Relaxed structures: amorphous Hf58Ti25Si10Ta7 oxide

A learned potential made each cell by melting and quenching, and DFT then relaxed it at 0 K.

A cell of the glass, with its volume free (Hf19O65Si3Ta2Ti8), relaxed in r2SCAN+rVV10:
97
Lattice="10.4849 0 0 0 10.4849 0 0 0 10.4849" pbc="T T T"
Hf 5.102 7.574 0.015
Hf 1.463 2.572 0.112
O 0.384 5.583 0.226
Ti 8.107 7.84 0.191
O 4.471 1.309 0.34
O 3.403 6.513 0.301
O 9.845 1.52 0.575
O 6.69 9.085 0.636
O 6.963 1.42 0.855
O 1.566 7.98 0.997
O 10.24 9.687 1.003
O 6.596 6.544 1.057
O 6.024 4.156 1.481
Hf 8.426 2.711 1.615
O 9.335 7.399 1.56
O 0.185 3.343 1.736
O 2.049 1.382 1.854
Hf 5.228 2.302 1.878
Si 0.195 8.322 1.895
O 4.537 8.134 2.035
O 8.39 4.782 2.203
Hf 2.841 6.976 2.227
Hf 0.157 0.728 2.351
Hf 10.445 5.212 2.398
O 2.267 5.052 2.64
O 0.832 7.081 3.04
O 4.755 0.672 3.07
O 3.759 3.025 3.15
Ta 6.746 5.439 3.097
O 8.981 1.448 3.169
O 6.805 2.494 3.159
O 0.288 9.345 3.248
O 4.741 5.481 3.38
Ti 2.832 1.183 3.583
Si 3.439 4.526 3.658
O 7.248 7.121 3.682
Hf 4.833 9.181 3.71
O 2.845 9.808 3.757
O 6.878 9.67 3.934
O 1.055 1.183 4.181
O 10.068 4.533 4.167
O 3.124 7.457 4.238
Hf 7.321 1.099 4.496
O 7.27 4.622 4.646
Ti 1.476 8.491 4.676
Hf 8.168 8.383 4.99
O 2.952 4.696 5.207
O 10.128 8.066 5.326
O 8.897 10.421 5.337
O 3.161 1.946 5.416
O 4.947 8.418 5.577
O 5.594 0.672 5.747
Hf 8.934 4.099 5.743
Ti 0.04 0.614 5.84
O 7.791 2.367 6.035
O 1.609 9.832 5.951
O 0.047 2.444 6.103
O 1.668 7.19 6.145
Ti 1.697 3.476 6.155
O 8.6 6.299 6.185
Hf 3.689 6.827 6.282
Si 4.402 1.597 6.431
O 0.392 4.824 6.489
Ti 10.474 6.601 6.604
O 7.217 8.393 6.68
O 5.393 5.848 6.77
O 5.104 2.857 7.172
Hf 5.372 9.361 7.372
O 3.849 0.493 7.501
O 0.147 0.144 7.601
O 2.528 3.232 7.611
Hf 7.044 6.488 7.639
O 3.564 8.41 7.595
O 8.186 4.35 7.754
Hf 7.218 2.48 8.037
Hf 2.121 9.991 8.018
O 2.946 5.871 8.164
O 10.436 6.406 8.407
O 6.255 0.506 8.467
Hf 4.139 4.203 8.628
O 6.151 8.005 8.736
O 8.602 1.376 8.779
O 1.212 8.595 9.007
O 0.299 3.449 9.16
Ti 9.708 4.795 9.344
O 5.987 3.413 9.418
O 5.466 5.753 9.358
Hf 9.918 0.107 9.54
O 8.056 6.247 9.546
O 8.81 8.877 9.454
O 1.508 0.832 9.564
Hf 1.683 6.789 9.6
O 4.41 9.413 9.841
O 3.105 3.621 10.21
Ta 5.831 0.158 10.269
O 8.378 3.822 10.319
Ti 6.765 4.892 10.411

A cell of the glass, with its volume free (Hf19O67Si4Ta2Ti8), relaxed in r2SCAN+rVV10:
100
Lattice="10.6475 0 0 0 10.6475 0 0 0 10.6475" pbc="T T T"
Ti 1.489 1.386 0.053
O 10.472 2.944 0.092
O 1.308 8.654 0.067
Hf 7.65 8.952 0.159
O 7.635 2.644 0.268
Hf 6.25 5.752 0.259
Ti 2.975 7.854 0.437
O 10.338 5.876 0.496
O 4.253 4.547 0.637
Ti 4.538 10.354 0.591
O 5.119 1.392 0.872
Si 0.025 4.324 0.97
O 1.698 4.444 1.073
O 4.543 6.837 1.289
O 6.074 9.492 1.325
Hf 10.614 7.834 1.441
O 9.195 1.213 1.627
O 7.259 7.145 1.558
O 9.022 9.159 1.707
O 2.039 1.656 1.785
O 6.93 4.568 1.79
O 3.614 9.27 1.843
O 1.978 7.286 2.042
O 9.601 4.084 2.214
Hf 7.958 2.74 2.319
Hf 3.099 5.436 2.399
Hf 5.552 7.959 2.676
Hf 8.131 5.782 2.992
O 9.944 6.756 3.013
O 0.614 9.265 2.973
Hf 9.433 10.445 3.153
Si 1.795 1.369 3.336
O 4.331 4.356 3.459
Hf 2.561 8.819 3.536
O 7.719 1.055 3.589
O 0.165 1.341 3.564
O 1.625 5.39 3.712
O 3.913 7.003 3.802
O 2.718 0.176 3.912
O 6.472 6.566 3.925
O 5.206 9.361 4.014
O 7.814 3.951 4.062
O 2.091 2.458 4.546
O 8.311 9.404 4.523
O 5.297 1.445 4.697
Hf 5.042 5.495 4.845
Hf 0.239 6.132 4.815
Hf 6.541 10.518 4.865
O 8.778 6.078 5.059
O 10.444 4.151 5.311
Ti 3.779 1.879 5.423
Hf 0.097 2.096 5.52
O 2.138 8.567 5.489
O 0.154 0.022 5.736
Ti 8.387 4.47 5.791
O 10.412 8.095 5.925
O 4.31 3.592 6.009
O 8.749 2.465 6.073
Si 0.881 9.3 6.229
O 6.622 4.836 6.365
O 6.472 8.715 6.391
O 1.45 5.802 6.46
Hf 8.524 8.808 6.546
O 7.531 0.289 6.694
O 4.526 6.145 6.705
O 3.682 0.819 6.853
O 1.026 2.591 7.148
Si 7.931 1.738 7.287
Ti 0.613 4.338 7.368
O 9.436 4.823 7.506
Ta 5.159 4.142 7.65
O 8.13 7.208 7.739
O 3.984 8.268 7.745
O 1.525 9.698 7.737
O 6.563 2.554 7.77
Hf 2.618 6.722 7.825
Hf 5.998 7.371 7.805
O 3.193 4.687 8.078
O 9.5 9.631 8.055
O 0.674 7.444 8.437
Hf 3.549 10.146 8.356
O 8.892 1.836 8.56
O 5.635 5.548 8.881
O 0.832 4.915 9.046
Hf 9.541 6.159 9.123
Ti 0.184 9.12 9.129
O 5.269 0.114 9.238
O 4.676 3.132 9.244
O 2.164 2.658 9.664
O 6.416 7.788 9.734
Hf 6.135 1.788 9.865
O 2.844 6.412 9.861
Ta 2.93 4.319 9.981
O 7.985 5.431 10.009
O 0.056 0.315 10.128
O 2.795 0.27 10.14
O 4.012 8.872 10.079
O 7.726 0.183 10.165
O 9.467 8.054 10.175
Ti 9.164 1.489 10.372

A cell of the glass, with its volume free (Hf19O67Si3Ta2Ti9), relaxed in r2SCAN+rVV10:
100
Lattice="10.5916 0 0 0 10.5916 0 0 0 10.5916" pbc="T T T"
O 8.604 0.765 0.247
O 4.173 0.783 0.38
O 9.693 8.338 0.396
O 5.899 5.443 0.566
O 2.185 9.768 0.588
O 5.816 2.827 0.665
O 1.498 1.58 1.05
Hf 5.96 7.439 0.961
Hf 9.985 2.156 1.149
Hf 10.525 6.153 1.097
O 3.425 3.645 1.365
Ti 7.282 4.329 1.427
Hf 2.721 7.924 1.357
O 0.627 4.158 1.477
O 7.091 9.37 1.551
Ti 4.183 1.847 1.747
O 8.482 5.684 1.777
O 2.136 6.044 1.901
Si 2.177 4.42 2.114
O 8.312 2.837 2.209
Ti 1.504 0.047 2.307
O 10.243 0.506 2.274
O 4.341 7.967 2.523
O 1.296 8.68 2.494
O 5.59 1.422 2.888
O 6.543 7.101 2.855
O 3.179 0.732 2.987
O 6.522 4.25 3.093
O 10.254 6.724 3.056
Si 7.466 9.725 3.1
O 7.934 0.624 3.525
Ti 6.987 2.548 3.622
O 10.459 2.659 3.608
O 8.695 8.766 3.589
O 2.468 4.246 3.698
Hf 8.288 6.54 3.778
O 6.11 9.575 4
Ti 5.25 7.834 4.198
Hf 0.238 8.311 4.162
O 0.807 10.289 4.202
Hf 9.767 0.837 4.424
Hf 4.789 0.662 4.723
O 5.716 2.536 5.047
O 8.776 5.027 4.994
O 1.755 7.369 5.031
O 8.209 2.521 5.131
Ti 9.973 3.536 5.058
O 6.733 7.083 5.179
Hf 2.586 5.322 5.373
O 4.279 6.636 5.361
O 4.183 9.297 5.371
O 9.488 7.408 5.504
O 0.594 4.898 5.593
O 3.198 1.335 5.676
O 10.401 2.024 6.11
O 9.347 10.305 6.172
O 6.171 4.736 6.532
Hf 2.785 8.346 6.487
O 5.889 0.761 6.624
O 1.572 9.991 6.609
Hf 6.83 2.814 6.769
O 3.026 3.936 6.767
Si 2.471 0.712 6.932
Hf 9.779 5.777 6.869
Ta 6.054 6.51 6.975
Hf 8.657 8.598 7.018
O 6.723 8.753 7.052
O 2.477 6.378 7.252
O 8.684 4.123 7.475
O 7.884 6.597 7.496
O 4.535 7.947 7.705
O 1.577 1.769 7.828
Hf 10.019 0.946 7.873
O 10.324 7.52 7.85
Hf 5.435 9.951 7.922
O 3.528 0.176 8.113
O 8.178 1.719 8.143
O 0.487 4.557 8.105
Ti 2.101 3.687 8.235
O 5.014 5.761 8.63
O 2.302 8.461 8.563
O 5.921 2.998 8.653
O 9.086 9.635 8.723
Ta 3.271 6.793 8.958
Ti 9.488 3.972 9.156
O 0.676 10.573 9.232
O 3.262 2.681 9.412
Hf 0.416 8.603 9.387
O 6.442 10.473 9.514
O 10.453 2.441 9.638
O 2.832 5.02 9.573
Hf 2.388 0.89 9.919
Hf 7.045 1.754 9.944
Hf 4.728 4.073 9.943
O 9.69 5.548 9.99
O 7.141 7.965 10.053
O 1.429 7.123 10.433
O 8.213 3.45 10.461
O 4.199 7.656 10.511
Ti 8.2 9.368 10.501

A cell of the glass, with its volume free (Hf19O65Si3Ta2Ti8), relaxed in r2SCAN+rVV10:
97
Lattice="10.53 0 0 0 10.53 0 0 0 10.53" pbc="T T T"
O 3.548 4.467 0.12
O 2.387 10.116 0.102
O 0.175 1.138 0.202
O 1.203 5.686 0.153
O 8.583 7.791 0.17
O 5.113 9.302 0.241
Hf 9.128 2.772 0.506
O 8.964 5.106 0.488
O 5.956 3.904 0.726
O 2.458 2.33 1.097
O 5.175 1.141 1.153
Hf 2.979 6.303 1.231
O 0.321 3.584 1.316
O 7.26 9.938 1.3
Hf 4.357 2.871 1.48
O 6.867 6.384 1.478
O 1.24 7.563 1.794
Hf 10.517 5.646 1.851
Ta 7.664 7.989 1.885
Hf 1.135 1.101 1.991
O 3.619 8.076 2.247
Hf 4.819 9.958 2.167
O 9.457 1.43 2.298
O 8.183 3.515 2.28
O 4.549 5.757 2.421
Hf 6.478 4.635 2.571
O 1.927 5.362 2.724
O 9.19 7.109 2.713
O 2.844 10.525 2.68
Ti 7.826 0.453 2.784
O 5.963 8.39 2.926
Ta 1.971 8.742 3.15
O 5.156 3.277 3.189
O 0.416 9.838 3.224
O 8.315 9.377 3.436
O 6.021 0.381 3.578
O 1.016 2.231 3.76
Hf 9.376 2.905 3.841
O 10.252 4.779 3.797
Hf 4.667 7.143 3.976
O 6.475 6.141 4.058
O 8.081 1.445 4.399
O 0.995 7.514 4.374
Hf 9.72 8.405 4.49
O 7.734 4.083 4.726
Hf 1.423 5.522 4.667
O 3.293 8.659 4.676
Si 7.514 5.637 5.147
O 3.407 5.889 5.105
O 8.759 6.659 5.297
Si 1.456 2.384 5.354
Hf 6.447 0.754 5.552
O 2.036 3.876 5.721
O 10.415 2.428 5.884
O 2.438 1.336 5.989
O 5.269 7.737 5.961
O 5.542 2.455 6.24
O 10.025 9.237 6.179
O 7.438 9.754 6.312
O 4.68 10.519 6.268
O 6.773 5.539 6.592
O 0.518 6.131 6.584
Ti 3.798 8.872 6.617
O 7.921 1.893 6.915
Ti 6.956 3.493 6.878
O 8.935 4.257 7.083
Hf 3.305 5.279 7.109
Ti 9.39 6.021 7.141
O 2.678 7.361 7.337
Hf 3.823 1.551 7.542
Ti 8.76 9.529 7.534
Ti 9.579 2.406 7.573
O 8.32 7.659 7.599
Hf 6.287 7.406 7.713
O 4.177 3.627 8.006
O 2.835 10.083 8.034
O 9.889 0.637 8.058
O 4.782 6.082 8.237
O 4.902 8.711 8.235
O 1.896 4.942 8.445
O 6.801 3.521 8.609
O 2.114 2.003 8.776
Hf 1.298 6.96 8.869
O 0.456 8.763 8.891
O 7.473 9.803 8.949
O 5.099 0.94 8.972
O 9.788 6.22 8.959
Hf 1.08 0.143 9.154
O 10.121 3.181 9.216
O 7.031 6.099 9.321
Hf 5.387 4.593 9.435
Ti 3.668 9.201 9.664
Ti 6.468 0.291 10.048
Si 8.496 6.312 10.023
O 2.975 7.496 10.025
Hf 1.589 3.58 10.057
O 7.658 1.627 10.425

A cell of the glass, with its volume free (Hf19O70Si3Ta4Ti8), relaxed in r2SCAN+rVV10:
104
Lattice="10.7365 0 0 0 10.7365 0 0 0 10.7365" pbc="T T T"
O 7.025 7.985 0.025
Si 0.968 1.946 0.133
Ti 2.552 8.738 0.108
Ta 6.458 9.8 0.132
O 7.652 5.544 0.239
O 10.088 2.236 0.435
Ta 9.286 4.225 0.562
O 2.765 6.918 0.626
O 4.736 9.298 0.762
O 5.309 5.947 0.889
O 7.902 2.753 1.138
O 0.427 4.431 1.169
O 4.992 2.893 1.331
O 9.475 7.603 1.309
O 1.632 1.728 1.623
O 2.523 9.756 1.761
Ta 6.48 1.797 2.036
O 6.424 10.57 2.023
O 2.748 4.455 2.081
Hf 6.776 5.431 2.221
O 8.815 4.804 2.269
O 1.069 7.101 2.532
Si 10.408 7.876 2.641
O 10.599 9.491 2.645
Hf 2.909 6.493 2.715
Hf 4.432 9.876 2.763
Hf 0.922 3.389 2.855
Hf 1.245 0.093 3.044
Hf 4.234 3.556 3.234
O 6.384 3.55 3.185
O 6.958 7.043 3.223
O 4.857 1.385 3.319
O 10.538 1.707 3.259
O 4.134 7.948 3.328
O 4.895 5.489 3.422
O 7.785 1.573 3.55
O 9.678 7.24 3.92
O 2.986 10.682 4.119
O 2.467 2.795 4.157
O 5.707 9.377 4.428
Ti 9.333 0.864 4.492
O 0.145 4.232 4.465
O 2.584 5.618 4.557
Hf 5.615 7.094 4.665
O 0.238 0 4.945
O 8.272 10.076 4.929
O 8.049 4.629 5.004
Hf 7.039 2.876 5.06
O 1.66 8.264 5.063
Hf 9.67 5.755 5.194
O 4.873 3.106 5.349
Hf 3.985 1.167 5.425
Si 6.729 10.179 5.389
O 6.132 0.922 5.677
O 8.86 1.973 5.828
O 7.503 7.053 5.904
Hf 1.663 3.769 5.978
O 5.661 5.42 6.018
Hf 2.474 6.857 6.171
O 4.325 7.706 6.344
Hf 0.397 9.194 6.269
O 0.74 5.641 6.428
O 9.826 7.531 6.502
O 2.606 2.005 6.672
O 6.612 9.313 6.805
O 7.113 3.436 7.049
O 3.181 4.745 6.987
O 3.873 10.582 6.976
Ti 7.165 5.419 7.089
O 0.28 3.148 7.223
Ti 4.803 4.002 7.229
O 9.134 5.163 7.337
Ta 8.185 8.241 7.313
O 9.315 9.797 7.404
Hf 9.142 2.982 7.641
O 1.373 7.887 7.601
O 0.974 10.483 7.717
Hf 4.658 8.958 7.96
O 4.818 2.424 8.174
Hf 0.052 6.4 8.245
Hf 2.598 0.739 8.396
O 5.887 4.971 8.506
O 7.332 6.937 8.453
O 9.313 1.236 8.735
O 1.679 5.745 9.021
O 9.483 8.039 9.045
O 6 9.949 9.098
O 4.64 7.364 9.222
O 3.171 9.598 9.208
Hf 10.285 10.08 9.254
O 8.464 3.404 9.556
Ti 5.819 6.277 9.949
O 1.016 0.612 9.986
O 1.554 3.117 9.967
O 3.995 4.204 10.036
O 9.898 5.68 10.033
O 3.532 1.343 10.148
Ti 4.764 2.547 10.068
Ti 8.386 1.598 10.312
O 0.862 8.836 10.363
Hf 2.26 4.913 10.643
Ti 8.712 7.116 10.561
O 8.562 10.417 10.575
O 6.441 1.255 10.672

A cell of the glass, with its volume free (Hf19O67Si4Ta2Ti8), relaxed in r2SCAN+rVV10:
100
Lattice="10.8188 0 0 0 10.8188 0 0 0 10.8188" pbc="T T T"
O 9.647 5.16 0.018
O 6.832 6.039 0.074
O 4.412 4.739 0.24
O 7.528 8.714 0.19
O 6.589 3.133 0.348
Hf 9.095 10.058 0.326
O 1.238 3.901 0.478
O 2.366 9.02 0.67
Hf 6.037 4.742 1.43
O 4.727 6.936 1.382
O 1.684 0.848 1.537
Ta 10.633 4.764 1.493
O 0.891 6.286 1.485
Hf 2.665 7.205 1.648
O 5.261 9.405 1.61
Hf 3.48 10.426 1.743
O 10.384 2.574 1.828
O 8.274 4.289 2.072
O 9.002 6.955 2.139
O 9.541 10.26 2.2
O 4.841 3.57 2.726
Ti 5.768 7.899 2.77
O 4.296 0.957 2.915
O 6.557 6.032 2.995
O 2.842 8.877 3.018
Ti 0.804 1.568 3.056
O 6.848 1.776 3.097
O 2.878 5.702 3.115
Hf 8.621 2.619 3.176
O 7.267 8.673 3.305
Si 5.293 2.104 3.372
Ti 8.35 5.787 3.378
O 1.939 2.795 3.479
O 10.354 5.024 3.473
Hf 9.233 8.822 3.566
O 0.324 8.095 3.892
Hf 3.281 4.135 4.123
O 1.192 0.08 4.212
O 4.791 7.59 4.246
O 10.081 1.705 4.28
O 8.158 3.906 4.579
Ti 2.086 9.187 4.729
Hf 0.345 6.342 4.84
O 8.963 6.902 4.804
O 4.859 2.553 4.896
O 9.115 10.183 5.107
O 2.246 7.222 5.247
Si 3.838 6.902 5.344
O 1.551 4.582 5.44
O 4.266 5.303 5.513
Ti 10.769 0.475 5.641
O 3.524 9.463 5.624
O 7.454 1.722 6.237
O 5.675 0.095 6.331
O 0.97 1.828 6.348
O 7.208 5.544 6.337
O 6.956 8.631 6.292
O 0.699 9.594 6.278
Hf 7.95 3.635 6.544
Ti 5.329 1.926 6.621
O 10.564 7.06 6.644
Hf 7.788 10.493 6.706
O 9.917 4.179 6.779
O 4.359 7.285 6.834
Ta 0.852 3.639 6.973
Hf 8.232 7.176 6.961
O 3.62 2.089 7.179
Ti 5.433 5.518 7.22
Hf 5.101 9.154 7.218
O 6.006 3.645 7.255
Si 10.803 8.536 7.329
O 9.623 0.72 7.378
O 9.252 9.015 7.553
O 3.527 10.097 8.112
O 1.72 4.684 8.231
O 6.259 6.776 8.297
O 0.991 8.335 8.542
O 6.656 9.945 8.487
O 4.296 5.192 8.635
Si 9.747 1.659 8.688
O 8.387 2.583 8.707
O 8.798 6.621 8.733
O 5.561 1.573 8.81
O 0.248 2.584 8.765
Hf 3.544 1.119 8.938
Hf 2.493 9.024 9.536
O 4.649 8.489 9.552
O 1.777 0.219 9.687
Ti 6.941 2.074 9.858
O 2.752 2.615 9.968
Hf 2.693 4.675 9.969
Hf 5.06 6.54 10.02
O 9.954 0.871 10.127
O 2.825 6.735 10.362
Hf 5.955 9.861 10.45
Hf 8.736 6.959 10.632
O 4.266 0.201 10.732
Hf 1.016 1.841 10.717
O 10.065 8.484 10.672
O 7.376 0.531 10.752
